Relaxed structures: P-43m Cu3VSe4(110) on P4mm BaTiO3(110)

1 cell of Cu3VSe4(110) on 2 of BaTiO3(110), with [001] along [1-10]; the film is strained by +3.0% and +1.4% in the plane and −1.6% along its normal. The learned potential PET-MAD placed the film on the substrate, for up to three pairs of terminations. DFT then relaxed up to 6 Å on each side of the interface, with the rest of the substrate held and the rest of the film rigid, and the same atoms of each slab alone.

The interface (14 Ba, 18 Cu, 42 O, 24 Se, 14 Ti and 6 V atoms), relaxed in r2SCAN+rVV10:
118
Lattice="0 5.6231 0 -8.0758 0 0 0 0 57.6" pbc="T T F"
O -6.103 1.396 7.02
O -2.065 1.396 7.02
Ba -4.04 5.618 8.041
Ba -0.002 5.618 8.041
O -4.111 2.929 8.203
O -0.073 2.929 8.203
Ti -6.017 2.592 8.284
Ti -1.979 2.592 8.284
O -6.12 4.353 9.527
O -2.082 4.353 9.527
O -6.091 1.456 9.691
O -2.053 1.456 9.691
Ba -8.06 2.79 11.04
Ba -4.022 2.79 11.04
Ti -5.972 5.542 10.997
Ti -1.935 5.542 10.997
O -4.129 5.612 10.995
O -0.091 5.612 10.995
O -6.101 1.406 12.422
O -2.063 1.406 12.422
O -6.101 4.217 12.422
O -2.063 4.217 12.422
Ba -8.063 0 13.828
Ba -4.025 0 13.828
Ti -5.989 2.812 13.828
O -4.123 2.812 13.828
Ti -1.951 2.812 13.828
O -0.085 2.812 13.828
O -6.101 1.406 15.234
O -2.063 1.406 15.234
O -6.101 4.217 15.234
O -2.063 4.217 15.234
Ti -5.989 0 16.64
O -4.123 0 16.64
Ti -1.951 0 16.64
O -0.085 0 16.64
Ba -8.063 2.812 16.64
Ba -4.025 2.812 16.64
O -6.101 1.406 18.046
O -2.063 1.406 18.046
O -6.101 4.217 18.046
O -2.063 4.217 18.046
Ba -8.063 0 19.451
Ba -4.025 0 19.451
Ti -5.989 2.812 19.451
O -4.123 2.812 19.451
Ti -1.951 2.812 19.451
O -0.085 2.812 19.451
O -6.107 1.445 20.799
O -2.069 1.431 20.869
O -6.099 4.24 20.894
O -2.065 4.231 20.89
O -0.106 0.029 22.244
Ba -8.049 2.837 22.234
Ba -4.045 2.816 22.221
O -4.124 0.021 22.313
Ti -5.99 5.595 22.312
Ti -1.923 5.591 22.253
O -6.135 1.554 23.497
O -2.019 1.407 23.684
O -2.035 4.337 23.782
O -6.188 4.463 23.785
Ti -1.936 2.728 24.912
O -4.16 2.936 24.862
Ti -6.006 2.644 24.989
O -0.065 2.896 25.082
Ba -4.009 0.033 25.165
Ba -8.063 0.038 25.433
O -6.027 1.312 26.125
O -2.299 1.888 26.462
Cu -3.668 2.471 27.641
Se -5.484 3.999 27.615
Se -7.558 1.312 29.302
V -5.642 2.572 29.468
Cu -5.736 5.413 29.539
Se -3.766 1.161 29.56
Cu -7.718 2.561 31.324
Cu -3.669 2.651 31.418
Se -5.716 3.914 31.402
Se -1.633 3.924 31.381
Se -7.79 1.199 33.293
Se -3.547 1.194 33.291
V -1.628 2.555 33.293
Cu -1.633 5.37 33.293
Cu -7.682 2.603 35.222
Cu -3.641 2.601 35.221
Se -5.66 3.918 35.237
Se -1.624 3.92 35.207
Se -7.585 1.194 37.15
Se -3.752 1.199 37.152
V -5.666 2.555 37.152
Cu -5.671 5.37 37.152
Cu -7.679 2.601 39.08
Cu -3.644 2.603 39.081
Se -5.662 3.92 39.066
Se -1.623 3.918 39.096
Se -7.79 1.199 41.011
Se -3.547 1.194 41.01
V -1.628 2.555 41.011
Cu -1.633 5.37 41.011
Cu -7.682 2.603 42.94
Cu -3.641 2.601 42.939
Se -1.624 3.92 42.925
Se -5.66 3.918 42.956
Se -7.585 1.194 44.869
Se -3.752 1.199 44.87
V -5.666 2.555 44.87
Cu -5.671 5.37 44.87
Cu -7.688 2.624 46.787
Cu -3.665 2.571 46.816
Se -5.665 3.921 46.783
Se -1.655 3.91 46.796
Se -7.735 1.159 48.68
V -1.652 2.546 48.707
Cu -1.633 5.367 48.711
Se -3.512 1.238 48.791
Cu -7.704 2.903 50.17
Se -1.618 3.925 50.621

The strained slab of P-43m Cu3VSe4(110) alone (18 Cu, 24 Se and 6 V atoms), relaxed in r2SCAN+rVV10:
48
Lattice="0 5.6231 0 -8.0758 0 0 0 0 38.4" pbc="T T F"
Se -5.682 3.936 7.664
Cu -3.771 2.74 7.96
Se -7.546 1.235 9.483
Se -3.703 1.164 9.612
V -5.686 2.56 9.578
Cu -5.671 5.369 9.582
Cu -7.7 2.552 11.462
Cu -3.673 2.615 11.51
Se -5.698 3.914 11.501
Se -1.633 3.901 11.501
Se -7.798 1.181 13.412
Se -3.555 1.176 13.41
V -1.636 2.537 13.412
Cu -1.641 5.352 13.411
Cu -7.69 2.585 15.341
Cu -3.649 2.583 15.339
Se -1.632 3.902 15.326
Se -5.668 3.9 15.356
Se -7.593 1.176 17.269
Se -3.76 1.181 17.271
V -5.674 2.537 17.271
Cu -5.679 5.352 17.271
Cu -7.687 2.583 19.199
Cu -3.652 2.585 19.2
Se -5.67 3.902 19.185
Se -1.631 3.9 19.215
Se -7.798 1.181 21.13
Se -3.555 1.176 21.128
V -1.636 2.537 21.13
Cu -1.641 5.352 21.13
Se -1.632 3.902 23.044
Cu -7.69 2.585 23.059
Cu -3.649 2.583 23.058
Se -5.668 3.9 23.074
Se -7.593 1.176 24.988
Se -3.76 1.181 24.989
V -5.674 2.537 24.989
Cu -5.679 5.352 24.989
Cu -7.696 2.607 26.905
Cu -3.673 2.553 26.935
Se -5.673 3.903 26.901
Se -1.663 3.893 26.914
Se -7.743 1.142 28.799
V -1.66 2.528 28.826
Cu -1.64 5.349 28.83
Se -3.52 1.22 28.91
Cu -7.711 2.885 30.289
Se -1.626 3.907 30.739
